Relaxed point defects in SrSn2O3 (Pcca)

Each is one defect in a periodic cell, named by the atoms that it adds and removes. Nearby atoms may have rearranged, and its site needn't be the most stable one. Unless it was free, the lattice is the bulk crystal's, which may come from another functional.

F in place of one O atom (FO23Sn16Sr8, charge -1), loosely relaxed in r2SCAN+rVV10:
48
Lattice="5.6861 9.6402 0 5.6861 -9.6402 0 5.6861 0 -9.831" pbc="T T T"
O 10.935 -1.73 -9.404
O 9.043 1.412 -9.357
O 14.631 1.538 -9.26
O 10.939 8.065 -9.329
Sn 10.646 -6.836 -9.01
Sn 9.272 6.845 -8.9
Sn 9.273 -2.87 -8.828
Sr 12.709 -0.027 -8.743
Sn 10.478 2.912 -8.697
Sr 7.092 -0.039 -8.576
O 14.144 -1.527 -7.39
O 11.451 1.52 -7.363
O 5.728 1.631 -7.388
O 8.569 -1.551 -7.311
Sr 4.214 0.109 -6.185
Sr 9.888 0.134 -6.091
Sn 12.151 2.85 -5.864
Sn 6.43 2.849 -5.807
Sn 7.71 6.943 -5.792
Sn 7.771 -2.654 -5.699
O 8.126 -7.974 -5.356
O 11.717 -1.486 -5.377
O 6.085 -1.432 -5.428
O 8.085 1.67 -5.305
O 5.246 1.641 -4.447
O 10.966 1.741 -4.449
O 8.9 8.151 -4.436
O 8.921 -1.437 -4.332
Sn 4.902 -2.753 -4.183
Sn 9.287 -6.809 -3.968
Sn 10.583 -2.688 -3.991
Sn 9.268 2.926 -3.982
Sr 12.727 0.11 -3.709
Sr 7.034 0.135 -3.532
O 5.655 -1.74 -2.531
O 11.398 -1.529 -2.419
O 2.87 1.553 -2.44
O 8.596 1.748 -2.398
Sr 4.153 -0.211 -1.289
Sr 9.886 0.012 -1.204
F 6.389 0.661 -1.179
Sn 6.438 -2.898 -0.95
Sn 6.382 6.823 -0.872
Sn 2.195 2.706 -0.807
Sn 7.857 2.956 -0.729
O 6.134 -8.097 -0.491
O 8.122 -1.7 -0.504
O 2.397 -1.709 -0.383

F in place of one O atom (FO47Sn32Sr16, charge +1), relaxed in r2SCAN+rVV10:
96
Lattice="0 9.6402 -9.831 0 9.6402 9.831 11.3722 9.6402 0" pbc="T T T"
Sr 1.389 9.637 -8.611
O 0.001 11.271 -7.385
O 8.556 17.715 -7.338
Sr 4.235 9.714 -6.139
Sr 9.925 19.368 -6.126
Sn 6.431 12.486 -5.859
Sn 0.744 12.502 -5.832
Sn 7.781 16.568 -5.741
O 0.405 8.158 -5.404
O 2.428 11.316 -5.377
O 6.09 17.781 -5.411
O 5.263 11.316 -4.459
O 3.251 8.16 -4.392
O 8.938 17.808 -4.367
O 10.953 20.959 -4.442
Sn 10.617 16.56 -4.064
Sn 3.596 12.503 -4.024
Sn 9.269 12.496 -4.031
Sn 4.928 16.554 -4.05
Sn 9.267 22.131 -4.007
Sr 1.39 9.73 -3.692
Sr 7.074 9.72 -3.708
Sr 7.044 19.373 -3.705
O 0.037 8.062 -2.468
O 5.728 8.063 -2.468
O 8.547 11.256 -2.471
O 5.705 17.703 -2.461
O 8.555 20.871 -2.452
O 2.869 11.286 -2.413
Sr 9.812 19.103 -1.271
Sr 4.221 9.547 -1.227
Sr 9.922 9.618 -1.222
Sr 4.209 19.246 -1.245
Sn 2.078 2.78 -0.879
Sn 0.748 6.805 -0.919
Sn 6.463 6.822 -0.916
Sn 7.754 12.397 -0.88
Sn 6.383 16.445 -0.898
Sn 0.743 16.501 -0.925
Sn 7.75 22.028 -0.897
Sn 2.172 12.42 -0.836
F 0.422 10.939 -0.615
O 0.396 1.563 -0.509
O 6.065 11.156 -0.511
O 2.41 17.682 -0.467
O 6.105 20.79 -0.523
O 2.417 7.989 -0.433
O 8.133 8.006 -0.44
O 8.078 17.595 -0.44
O 5.279 8.002 0.463
O 3.187 11.143 0.489
O 8.917 11.195 0.485
O 10.932 17.635 0.457
O 5.232 17.661 0.468
O 3.246 20.836 0.475
O 8.959 20.797 0.483
O 10.958 27.318 0.466
Sn 4.923 12.369 0.844
Sn 10.599 12.422 0.848
Sn 4.931 22.042 0.831
Sn 3.62 6.798 0.926
Sn 9.269 16.429 0.944
Sn 3.553 16.489 0.922
Sn 10.508 22.083 0.908
Sn 9.304 26.125 0.945
Sr 7.085 9.595 1.221
Sr 7.044 19.203 1.232
Sr 1.377 9.496 1.286
O 5.685 11.245 2.425
O 5.693 20.885 2.426
O 11.358 20.894 2.356
O 2.887 8.032 2.486
O 2.838 17.726 2.478
O 8.534 17.688 2.475
Sr 4.236 9.703 3.695
Sr 9.908 19.346 3.671
Sn 0.757 12.492 3.951
Sn 6.433 12.497 3.981
Sn 2.088 6.905 4.085
Sn 7.76 16.547 4.075
Sn 2.084 16.571 4.073
O 0.413 8.159 4.38
O 2.408 11.296 4.402
O 8.102 11.307 4.441
O 6.081 17.775 4.417
O 8.108 20.941 4.416
O 10.956 20.965 5.316
O 3.247 8.149 5.432
O 5.256 11.322 5.357
O 8.938 17.794 5.407
Sn 3.574 12.501 5.796
Sn 4.923 16.553 5.781
Sn 10.62 16.57 5.756
Sr 1.381 9.734 6.121
O 0.014 8.09 7.347
O 2.852 11.27 7.355

F in place of one O atom (FO47Sn32Sr16, atomic moments summing to 0.5 μB), relaxed in r2SCAN+rVV10:
96
Lattice="0 9.6402 -9.831 0 9.6402 9.831 11.3722 9.6402 0" pbc="T T T"
Sr 1.41 9.643 -8.596
O 8.545 17.694 -7.369
O 11.368 20.891 -7.371
Sr 4.234 9.721 -6.104
Sr 9.939 19.317 -6.124
Sn 6.465 12.478 -5.857
Sn 0.741 12.463 -5.8
Sn 7.772 16.515 -5.792
O 0.415 8.142 -5.375
O 2.414 11.279 -5.36
O 6.086 17.732 -5.42
O 5.293 11.318 -4.462
O 3.248 8.158 -4.369
O 8.931 17.729 -4.416
O 10.942 20.913 -4.428
Sn 10.612 16.491 -4.086
Sn 3.618 12.519 -4.044
Sn 9.297 12.471 -4.041
Sn 4.928 16.516 -4.05
Sn 9.261 22.096 -4.01
Sr 7.083 9.712 -3.694
Sr 7.077 19.307 -3.713
Sr 1.379 9.725 -3.588
O 5.706 8.081 -2.457
O 2.944 11.329 -2.461
O 8.546 11.26 -2.462
O 11.363 17.604 -2.477
O 5.691 17.686 -2.462
O 8.548 20.844 -2.455
Sr 4.211 9.593 -1.231
Sr 9.94 9.639 -1.225
Sr 9.86 19.129 -1.249
Sr 4.252 19.257 -1.219
F 0.746 10.495 -1.072
Sn 2.095 2.778 -0.876
Sn 0.739 6.765 -0.911
Sn 6.447 6.859 -0.902
Sn 2.023 12.383 -0.873
Sn 7.753 12.41 -0.878
Sn 6.392 16.446 -0.895
Sn 0.761 16.498 -0.893
Sn 7.822 22.009 -0.859
O 0.411 1.572 -0.486
O 2.437 7.938 -0.473
O 8.117 8.062 -0.474
O 6.064 11.184 -0.503
O 2.43 17.695 -0.457
O 6.126 20.814 -0.498
O 8.081 17.605 -0.443
O 5.266 8.037 0.48
O 3.172 11.176 0.472
O 8.926 11.211 0.487
O 10.936 17.604 0.467
O 5.26 17.667 0.482
O 3.263 20.848 0.487
O 8.993 20.768 0.489
O 10.967 27.34 0.475
Sn 4.88 12.397 0.837
Sn 3.616 6.799 0.918
Sn 10.61 12.422 0.875
Sn 9.259 16.427 0.938
Sn 3.576 16.494 0.931
Sn 4.956 22.053 0.85
Sn 9.29 26.138 0.887
Sr 1.37 9.537 1.187
Sr 7.09 9.625 1.225
Sr 7.082 19.225 1.243
Sn 10.385 22.221 1.181
O 0.047 11.187 2.415
O 5.653 11.24 2.424
O 5.699 20.877 2.437
O 2.831 8.043 2.453
O 2.857 17.729 2.488
O 8.537 17.673 2.487
Sr 4.241 9.657 3.683
Sr 9.936 19.315 3.69
Sn 2.074 6.874 4.047
Sn 0.789 12.436 3.976
Sn 6.426 12.448 3.987
Sn 7.758 16.53 4.084
Sn 2.095 16.577 4.088
O 0.396 8.09 4.424
O 2.448 11.24 4.437
O 8.104 11.259 4.43
O 6.083 17.763 4.43
O 8.124 20.9 4.432
O 3.244 8.089 5.404
O 5.275 11.252 5.373
O 8.935 17.759 5.425
O 10.979 20.918 5.36
Sn 3.603 12.446 5.809
Sn 10.606 16.529 5.804
Sn 4.917 16.557 5.801
Sr 1.408 9.679 6.128
O 0.016 8.068 7.373
O 2.858 11.236 7.375

F in place of one O atom (FO23Sn16Sr8, charge +1), relaxed in HSE06:
48
Lattice="5.6861 9.6402 0 5.6861 -9.6402 0 5.6861 0 -9.831" pbc="T T T"
O 10.929 -1.675 -9.374
O 10.944 7.912 -9.394
O 8.961 1.512 -9.344
O 14.582 1.481 -9.344
Sn 10.634 -6.952 -8.987
Sn 10.515 2.795 -8.928
Sn 9.277 -2.858 -8.841
Sn 9.289 6.765 -8.844
Sr 7.036 -0.133 -8.607
Sr 12.749 -0.171 -8.534
O 11.371 1.622 -7.47
O 5.704 1.579 -7.399
O 8.548 -1.579 -7.327
O 14.28 -1.601 -7.306
Sr 4.231 0.099 -6.081
Sr 9.891 0.114 -6.13
Sn 6.422 2.876 -5.868
Sn 12.142 2.892 -5.901
Sn 7.785 -2.697 -5.712
Sn 7.801 6.933 -5.69
O 8.103 -7.917 -5.387
O 6.102 -1.473 -5.387
O 11.799 -1.458 -5.444
O 8.11 1.74 -5.364
O 5.27 1.74 -4.464
O 10.955 1.766 -4.53
O 8.955 -1.449 -4.388
O 8.947 8.18 -4.344
Sn 10.632 -2.691 -4.094
Sn 9.266 -6.764 -3.981
Sn 4.952 -2.698 -4.044
Sn 9.282 2.905 -4.013
Sr 7.076 0.129 -3.709
Sr 12.714 0.135 -3.726
O 5.745 -1.554 -2.452
O 11.418 -1.578 -2.485
O 2.866 1.589 -2.444
O 8.589 1.649 -2.418
Sr 4.108 -0.198 -1.252
Sr 9.886 -0.143 -1.214
Sn 6.422 6.772 -0.958
Sn 7.747 -6.926 -0.872
Sn 6.424 -2.846 -0.917
Sn 7.908 2.776 -0.832
F 6.116 1.332 -0.6
O 6.09 -8.172 -0.501
O 2.405 -1.737 -0.412
O 8.102 -1.718 -0.374

F in place of one O atom (FO23Sn16Sr8, atomic moments summing to 0.4 μB), relaxed in HSE06:
48
Lattice="5.6861 9.6402 0 5.6861 -9.6402 0 5.6861 0 -9.831" pbc="T T T"
O 10.94 -1.7 -9.373
O 14.568 1.538 -9.353
O 10.942 7.992 -9.365
O 8.972 1.481 -9.328
Sn 10.607 -6.901 -9.001
Sn 9.278 6.814 -8.884
Sn 9.266 -2.839 -8.839
Sr 7.061 -0.069 -8.59
Sr 12.737 -0.105 -8.641
Sn 10.367 2.939 -8.645
O 14.216 -1.561 -7.352
O 5.678 1.609 -7.398
O 11.423 1.551 -7.419
O 8.554 -1.561 -7.314
Sr 4.231 0.089 -6.105
Sr 9.899 0.114 -6.098
Sn 12.165 2.851 -5.897
Sn 6.426 2.853 -5.845
Sn 7.76 6.932 -5.751
Sn 7.784 -2.672 -5.696
O 8.131 -7.953 -5.36
O 6.103 -1.456 -5.384
O 11.761 -1.491 -5.4
O 8.087 1.686 -5.349
O 10.976 1.753 -4.506
O 8.944 -1.451 -4.351
O 5.264 1.698 -4.449
O 8.925 8.143 -4.401
Sn 4.932 -2.724 -4.095
Sn 9.277 -6.79 -3.965
Sn 10.615 -2.691 -4.032
Sn 9.288 2.909 -4.045
Sr 12.736 0.112 -3.724
Sr 7.056 0.138 -3.599
O 5.679 -1.637 -2.474
O 8.65 1.706 -2.452
O 11.414 -1.549 -2.449
O 2.868 1.567 -2.432
Sr 4.162 -0.153 -1.213
Sr 9.897 -0.059 -1.208
F 6.418 0.927 -1.047
Sn 6.421 -2.865 -0.928
Sn 7.758 2.761 -0.854
Sn 6.416 6.819 -0.909
Sn 2.125 2.71 -0.834
O 6.1 -8.118 -0.486
O 2.41 -1.695 -0.396
O 8.108 -1.709 -0.45

F in place of one O atom (FO23Sn16Sr8, charge -1), relaxed in HSE06:
48
Lattice="5.6861 9.6402 0 5.6861 -9.6402 0 5.6861 0 -9.831" pbc="T T T"
O 10.928 -1.751 -9.403
O 9.052 1.432 -9.37
O 14.646 1.569 -9.272
O 10.932 8.048 -9.344
Sn 10.666 -6.837 -8.997
Sn 9.263 6.842 -8.9
Sn 9.263 -2.875 -8.828
Sr 12.716 -0.015 -8.763
Sn 10.522 2.916 -8.723
Sr 7.094 -0.042 -8.596
O 14.148 -1.522 -7.396
O 11.452 1.512 -7.368
O 5.736 1.622 -7.382
O 8.565 -1.551 -7.314
Sr 4.213 0.112 -6.166
Sr 9.886 0.135 -6.081
Sn 12.138 2.842 -5.872
Sn 6.434 2.845 -5.81
Sn 7.718 6.95 -5.803
Sn 7.778 -2.651 -5.702
O 11.725 -1.497 -5.366
O 6.089 -1.447 -5.411
O 8.122 -7.956 -5.345
O 8.084 1.68 -5.291
O 5.242 1.663 -4.456
O 10.965 1.746 -4.454
O 8.906 8.137 -4.45
O 8.921 -1.445 -4.338
Sn 4.904 -2.76 -4.18
Sn 9.28 -6.808 -3.96
Sn 10.586 -2.682 -3.994
Sn 9.27 2.924 -3.974
Sr 12.732 0.109 -3.72
Sr 7.022 0.144 -3.529
O 5.64 -1.758 -2.523
O 11.393 -1.526 -2.422
O 2.869 1.55 -2.44
O 8.593 1.759 -2.392
Sr 4.141 -0.223 -1.27
Sr 9.886 0.023 -1.189
F 6.355 0.647 -1.186
Sn 6.431 -2.902 -0.941
Sn 6.369 6.822 -0.88
Sn 2.212 2.71 -0.81
Sn 7.856 2.98 -0.723
O 6.149 -8.078 -0.477
O 8.118 -1.715 -0.495
O 2.387 -1.734 -0.379

In in place of one Sn atom (InO24Sn15Sr8, charge +1), loosely relaxed in r2SCAN+rVV10:
48
Lattice="5.6861 9.6402 0 5.6861 -9.6402 0 5.6861 0 -9.831" pbc="T T T"
O 8.94 1.644 -9.366
O 14.622 1.687 -9.351
O 10.95 -1.53 -9.348
O 10.934 8.122 -9.302
Sn 9.255 -2.727 -8.973
Sn 9.266 6.868 -8.987
Sn 10.601 -6.748 -8.934
Sn 10.631 2.819 -8.929
Sr 12.811 0.041 -8.65
Sr 7.113 0.082 -8.606
O 8.494 -1.557 -7.382
O 14.141 -1.637 -7.376
O 11.393 1.588 -7.375
O 5.641 1.692 -7.363
Sr 4.26 -0.048 -6.178
Sr 9.998 -0.041 -6.165
Sn 7.761 -2.783 -5.829
Sn 12.162 2.791 -5.825
Sn 7.694 6.822 -5.834
In 6.503 2.578 -5.722
O 8.156 -8.069 -5.402
O 6.074 -1.597 -5.377
O 11.76 -1.633 -5.365
O 8.231 1.54 -5.403
O 8.88 7.971 -4.496
O 8.932 -1.599 -4.448
O 5.301 1.513 -4.352
O 10.999 1.613 -4.423
Sn 9.332 -6.877 -4.076
Sn 4.899 -2.817 -4.048
Sn 9.309 2.768 -4.035
Sn 10.579 -2.786 -3.949
Sr 12.801 0.006 -3.676
Sr 7.152 -0.08 -3.623
O 5.617 -1.625 -2.471
O 8.543 1.616 -2.468
O 2.846 1.668 -2.49
O 11.341 -1.535 -2.433
Sr 4.272 0.059 -1.235
Sr 9.968 0.074 -1.184
Sn 7.789 -6.771 -0.896
Sn 6.408 -2.773 -0.872
Sn 7.758 2.847 -0.92
Sn 6.425 6.919 -0.854
O 6.09 -7.941 -0.46
O 8.107 -1.553 -0.525
O 2.408 -1.491 -0.494
O 6.101 1.627 -0.494

In in place of one Sn atom (InO24Sn15Sr8, atomic moments summing to 0.6 μB), loosely relaxed in r2SCAN+rVV10:
48
Lattice="5.6861 9.6402 0 5.6861 -9.6402 0 5.6861 0 -9.831" pbc="T T T"
O 8.936 1.654 -9.369
O 14.606 1.676 -9.371
O 10.959 -1.508 -9.346
O 10.957 8.131 -9.321
Sn 9.273 -2.718 -8.98
Sn 9.279 6.903 -8.972
Sn 10.597 -6.787 -8.905
Sn 10.618 2.83 -8.916
Sr 7.122 0.086 -8.602
Sr 12.815 0.064 -8.625
O 8.51 -1.554 -7.391
O 14.173 -1.588 -7.381
O 5.612 1.604 -7.388
O 11.367 1.595 -7.366
Sr 4.275 -0.04 -6.139
Sr 9.985 -0.033 -6.141
Sn 7.777 -2.797 -5.843
In 6.441 2.667 -5.751
Sn 12.14 2.771 -5.787
Sn 7.748 6.82 -5.837
O 8.129 -8.092 -5.414
O 6.096 -1.616 -5.391
O 11.776 -1.635 -5.375
O 8.192 1.536 -5.404
O 8.937 -1.622 -4.451
O 8.919 7.983 -4.461
O 10.991 1.564 -4.412
O 5.248 1.488 -4.336
Sn 9.3 -6.889 -4.052
Sn 9.293 2.763 -4.057
Sn 4.935 -2.812 -4.017
Sn 10.605 -2.801 -3.98
Sr 7.139 -0.038 -3.683
Sr 12.812 -0.029 -3.691
O 5.658 -1.581 -2.457
O 2.799 1.622 -2.468
O 8.52 1.605 -2.469
O 11.343 -1.553 -2.441
Sr 4.283 0.077 -1.247
Sr 9.973 0.081 -1.208
Sn 7.766 -6.786 -0.91
Sn 6.432 -2.737 -0.869
Sn 7.761 2.845 -0.932
Sn 6.434 6.92 -0.859
O 6.085 -7.961 -0.464
O 2.425 -1.494 -0.505
O 8.121 -1.522 -0.508
O 6.091 1.649 -0.478

In in place of one Sn atom (InO48Sn31Sr16, charge -1), relaxed in r2SCAN+rVV10:
96
Lattice="0 9.6402 -9.831 0 9.6402 9.831 11.3722 9.6402 0" pbc="T T T"
Sr 1.412 9.67 -8.568
O 8.535 17.705 -7.36
O 11.269 20.814 -7.425
Sr 9.961 19.305 -6.09
Sn 6.441 12.406 -5.784
In 0.712 12.523 -5.785
Sn 7.776 16.495 -5.803
O 0.417 8.032 -5.415
O 2.492 11.152 -5.407
O 6.093 17.699 -5.404
O 3.268 8.02 -4.433
O 5.303 11.194 -4.426
O 8.93 17.67 -4.412
O 10.853 20.701 -4.246
Sn 3.558 12.389 -4.089
Sn 9.287 12.412 -4.042
Sn 4.935 16.499 -4.023
Sn 10.63 16.487 -4.034
Sn 9.314 22.036 -4.009
Sr 1.418 9.664 -3.742
Sr 7.11 19.285 -3.7
O 0.021 8.038 -2.467
O 5.69 8.048 -2.453
O 2.823 11.227 -2.454
O 8.53 11.221 -2.475
O 5.683 17.705 -2.455
O 8.447 20.881 -2.423
Sr 9.965 19.314 -1.29
Sr 4.26 9.65 -1.24
Sr 9.955 9.655 -1.21
Sr 4.266 19.297 -1.212
Sn 2.078 2.785 -0.882
Sn 0.76 6.86 -0.89
Sn 6.444 6.859 -0.875
Sn 2.089 12.427 -0.899
Sn 7.757 12.426 -0.911
Sn 0.757 16.51 -0.876
Sn 6.446 16.511 -0.889
Sn 7.758 22.081 -0.863
O 0.42 1.567 -0.505
O 2.442 8.061 -0.485
O 8.119 8.069 -0.479
O 0.404 11.231 -0.48
O 6.082 11.216 -0.484
O 2.433 17.719 -0.48
O 8.124 17.722 -0.502
O 6.077 20.881 -0.456
O 8.899 11.236 0.449
O 5.278 8.074 0.484
O 3.251 11.219 0.483
O 5.283 17.712 0.487
O 10.962 17.724 0.461
O 3.246 20.865 0.491
O 8.949 20.857 0.482
O 10.967 27.347 0.488
Sn 3.602 6.862 0.887
Sn 4.926 12.424 0.885
Sn 10.604 12.413 0.908
Sn 3.6 16.505 0.876
Sn 9.292 16.511 0.858
Sn 4.915 22.072 0.918
Sn 10.617 22.063 0.894
Sn 9.286 26.154 0.898
Sr 1.424 9.645 1.207
Sr 7.115 9.654 1.23
Sr 7.121 19.293 1.217
O 8.534 17.687 2.446
O 2.839 8.057 2.455
O 0.004 11.218 2.461
O 5.677 11.231 2.458
O 2.843 17.681 2.451
O 5.688 20.859 2.467
Sr 4.263 9.64 3.694
Sr 4.276 19.257 3.699
Sr 9.963 19.258 3.691
Sn 2.103 6.843 4.033
Sn 0.753 12.414 4.031
Sn 6.439 12.426 4.037
Sn 2.1 16.479 4.022
Sn 7.79 16.472 4.013
O 0.417 8.038 4.443
O 2.432 11.214 4.431
O 8.094 11.218 4.424
O 6.113 17.666 4.434
O 8.135 20.839 4.419
O 3.261 8.069 5.411
O 5.265 11.218 5.406
O 8.945 17.677 5.387
O 10.968 20.843 5.4
Sn 3.594 12.425 5.801
Sn 4.948 16.475 5.809
Sn 10.622 16.474 5.818
Sr 1.428 9.633 6.149
Sr 7.116 19.261 6.13
O 2.846 11.234 7.372
O 11.37 17.696 7.38

In in place of one Sn atom (InO24Sn15Sr8, charge +1), relaxed in HSE06:
48
Lattice="5.6861 9.6402 0 5.6861 -9.6402 0 5.6861 0 -9.831" pbc="T T T"
O 8.942 1.673 -9.376
O 14.626 1.706 -9.369
O 10.939 -1.528 -9.348
O 10.927 8.126 -9.315
Sn 10.592 -6.725 -8.966
Sn 14.941 -2.76 -8.999
Sn 9.246 -2.722 -8.969
Sn 10.639 2.829 -8.922
Sr 12.806 0.049 -8.659
Sr 7.121 0.086 -8.65
O 14.131 -1.645 -7.38
O 8.496 -1.534 -7.387
O 11.384 1.584 -7.372
O 5.628 1.701 -7.385
Sr 4.246 -0.084 -6.159
Sr 10.008 -0.049 -6.14
Sn 7.766 -2.778 -5.845
Sn 12.157 2.779 -5.822
Sn 7.7 6.799 -5.838
In 6.483 2.497 -5.735
O 8.153 -8.078 -5.398
O 11.766 -1.656 -5.357
O 6.084 -1.603 -5.364
O 8.243 1.581 -5.386
O 8.935 -1.616 -4.454
O 8.894 7.932 -4.506
O 5.291 1.53 -4.355
O 11.006 1.612 -4.422
Sn 9.296 -6.877 -4.067
Sn 4.925 -2.83 -4.03
Sn 9.343 2.784 -4.002
Sn 10.587 -2.79 -3.946
Sr 12.812 -0.02 -3.695
Sr 7.164 -0.101 -3.619
O 5.622 -1.609 -2.458
O 8.547 1.612 -2.467
O 2.836 1.652 -2.487
O 11.339 -1.529 -2.433
Sr 4.271 0.065 -1.212
Sr 9.977 0.087 -1.175
Sn 7.798 -6.76 -0.91
Sn 6.4 -2.758 -0.861
Sn 7.761 2.851 -0.928
Sn 6.412 6.92 -0.856
O 6.095 -7.912 -0.457
O 2.402 -1.502 -0.49
O 8.097 -1.541 -0.518
O 6.103 1.649 -0.482

In in place of one Sn atom (InO24Sn15Sr8, atomic moments summing to 0.6 μB), loosely relaxed in HSE06:
48
Lattice="5.6861 9.6402 0 5.6861 -9.6402 0 5.6861 0 -9.831" pbc="T T T"
O 10.954 -1.522 -9.35
O 8.942 1.673 -9.371
O 14.613 1.69 -9.376
O 10.948 8.117 -9.331
Sn 9.265 -2.715 -8.977
Sn 9.267 6.902 -8.974
Sn 10.605 -6.788 -8.903
Sn 10.625 2.833 -8.914
Sr 7.126 0.084 -8.638
Sr 12.81 0.069 -8.646
O 14.173 -1.582 -7.385
O 8.51 -1.546 -7.39
O 5.616 1.592 -7.388
O 11.363 1.59 -7.367
Sr 4.267 -0.046 -6.115
Sr 9.989 -0.035 -6.119
Sn 7.782 -2.794 -5.846
In 6.434 2.666 -5.756
Sn 12.131 2.764 -5.789
Sn 7.759 6.821 -5.838
O 8.124 -8.08 -5.409
O 11.783 -1.651 -5.369
O 6.099 -1.629 -5.384
O 8.185 1.55 -5.395
O 8.942 -1.637 -4.457
O 8.929 7.968 -4.464
O 10.983 1.574 -4.419
O 5.244 1.504 -4.35
Sn 9.289 2.765 -4.05
Sn 9.289 -6.889 -4.049
Sn 4.945 -2.813 -4.011
Sn 10.614 -2.801 -3.98
Sr 7.139 -0.044 -3.697
Sr 12.814 -0.029 -3.715
O 5.658 -1.574 -2.454
O 2.803 1.612 -2.467
O 8.52 1.599 -2.468
O 11.343 -1.546 -2.443
Sr 4.284 0.08 -1.217
Sr 9.974 0.084 -1.189
Sn 7.776 -6.79 -0.914
Sn 6.424 -2.735 -0.868
Sn 7.77 2.843 -0.933
Sn 6.424 6.922 -0.863
O 6.09 -7.944 -0.457
O 2.419 -1.511 -0.502
O 8.113 -1.531 -0.501
O 6.095 1.67 -0.471

In in place of one Sn atom (InO24Sn15Sr8, charge -1), relaxed in HSE06:
48
Lattice="5.6861 9.6402 0 5.6861 -9.6402 0 5.6861 0 -9.831" pbc="T T T"
O 10.961 -1.563 -9.373
O 8.94 1.607 -9.37
O 14.581 1.617 -9.393
O 10.968 8.057 -9.36
Sn 9.28 -2.752 -8.97
Sn 10.594 -6.868 -8.905
Sn 10.61 2.786 -8.927
Sn 9.289 6.881 -8.925
Sr 7.107 0.046 -8.602
Sr 12.802 0.028 -8.629
O 8.535 -1.577 -7.387
O 14.216 -1.561 -7.367
O 5.582 1.518 -7.431
O 11.366 1.578 -7.372
Sr 4.28 0.019 -6.088
Sr 9.962 -0.012 -6.112
Sn 7.795 -2.802 -5.832
Sn 12.12 2.774 -5.79
In 6.395 2.888 -5.8
Sn 7.813 6.84 -5.807
O 8.104 -8.056 -5.405
O 6.106 -1.638 -5.407
O 11.799 -1.645 -5.382
O 8.184 1.531 -5.404
O 8.95 -1.643 -4.456
O 10.986 1.581 -4.431
O 8.953 8.014 -4.41
O 5.177 1.452 -4.28
Sn 9.243 2.749 -4.087
Sn 9.301 -6.893 -4.012
Sn 4.962 -2.798 -4.015
Sn 10.632 -2.812 -4.01
Sr 7.101 0.029 -3.765
Sr 12.798 -0.009 -3.717
O 5.712 -1.584 -2.461
O 11.362 -1.568 -2.458
O 8.51 1.576 -2.468
O 2.769 1.58 -2.439
Sr 4.28 0.043 -1.265
Sr 9.95 0.032 -1.208
Sn 7.746 -6.849 -0.894
Sn 6.444 -2.765 -0.887
Sn 7.764 2.796 -0.929
Sn 6.44 6.885 -0.894
O 6.084 -8.037 -0.48
O 2.433 -1.563 -0.494
O 8.127 -1.588 -0.463
O 6.079 1.619 -0.472

Bi in place of one Sn atom (BiO24Sn15Sr8, charge -1), relaxed in r2SCAN+rVV10:
48
Lattice="5.6861 9.6402 0 5.6861 -9.6402 0 5.6861 0 -9.831" pbc="T T T"
O 10.951 -1.428 -9.354
O 8.971 1.62 -9.41
O 14.571 1.696 -9.374
O 10.966 8.198 -9.316
Sn 9.267 -2.649 -9.066
Sn 9.296 6.936 -8.984
Sn 10.523 -6.79 -8.782
Sn 10.568 2.836 -8.846
Sr 7.146 0.148 -8.59
Sr 12.815 0.101 -8.601
O 8.492 -1.569 -7.424
O 14.158 -1.61 -7.368
O 5.579 1.559 -7.28
O 11.35 1.588 -7.314
Bi 6.943 3.108 -6.299
Sr 4.305 -0.112 -6.055
Sr 10.021 -0.118 -6.145
Sn 7.792 -2.863 -5.892
Sn 7.728 6.731 -5.874
Sn 12.151 2.707 -5.698
O 8.181 1.417 -5.472
O 8.107 -8.188 -5.426
O 6.092 -1.749 -5.393
O 11.772 -1.726 -5.357
O 8.918 -1.686 -4.491
O 8.91 7.781 -4.471
O 10.958 1.464 -4.36
Sn 9.252 2.674 -4.1
Sn 9.407 -7.081 -3.995
Sn 4.966 -2.932 -3.981
Sn 10.575 -2.853 -3.948
O 4.837 0.869 -3.842
Sr 7.068 -0.059 -3.746
Sr 12.887 -0.121 -3.687
O 8.459 1.59 -2.489
O 5.693 -1.688 -2.438
O 11.306 -1.546 -2.442
O 2.56 1.672 -2.401
Sr 4.317 0.164 -1.395
Sr 9.989 0.141 -1.219
Sn 7.729 2.867 -0.944
Sn 7.73 -6.733 -0.827
Sn 6.448 -2.719 -0.798
Sn 6.423 6.969 -0.848
O 2.407 -1.418 -0.564
O 8.135 -1.47 -0.496
O 6.086 1.698 -0.44
O 6.018 -7.87 -0.347

Bi in place of one Sn atom (BiO24Sn15Sr8, charge -3), loosely relaxed in r2SCAN+rVV10:
48
Lattice="5.6861 9.6402 0 5.6861 -9.6402 0 5.6861 0 -9.831" pbc="T T T"
O 14.499 1.774 -9.561
O 8.979 1.745 -9.383
O 10.975 -1.329 -9.322
O 10.96 8.353 -9.247
Sn 9.282 -2.582 -9.099
Sn 14.997 -2.609 -8.992
Sn 10.459 -6.705 -8.82
Sn 10.606 2.898 -8.797
Sr 12.875 0.213 -8.648
Sr 7.19 0.391 -8.337
O 8.466 -1.609 -7.436
O 14.144 -1.521 -7.365
O 5.313 1.588 -7.421
O 11.361 1.584 -7.303
Bi 6.911 4.221 -6.542
Sr 10.124 -0.269 -6.159
Sr 4.376 -0.095 -6.063
Sn 7.807 -2.961 -5.945
Sn 7.745 6.78 -5.922
Sn 12.127 2.617 -5.595
O 8.258 1.042 -5.538
O 8.147 -8.237 -5.384
O 6.098 -1.864 -5.388
O 11.845 -1.767 -5.211
O 8.969 -1.898 -4.518
O 8.937 7.755 -4.484
O 11.023 1.287 -4.376
Sn 9.086 2.513 -4.38
Sn 9.472 -7.103 -4.032
Sn 4.948 -2.999 -3.966
Sn 10.654 -2.959 -3.852
Sr 7.129 -0.199 -3.785
O 4.898 0.845 -3.822
Sr 12.936 -0.15 -3.615
O 8.352 1.51 -2.574
O 5.642 -1.737 -2.411
O 11.319 -1.541 -2.369
O 2.627 1.724 -2.414
Sr 4.349 0.222 -1.365
Sr 10.047 0.27 -1.257
Sn 7.681 2.886 -1.136
Sn 7.746 -6.669 -0.851
Sn 6.449 -2.691 -0.732
Sn 6.439 7.102 -0.706
O 8.14 -1.409 -0.517
O 2.421 -1.27 -0.525
O 6.092 -7.819 -0.364
O 6.04 1.775 -0.439
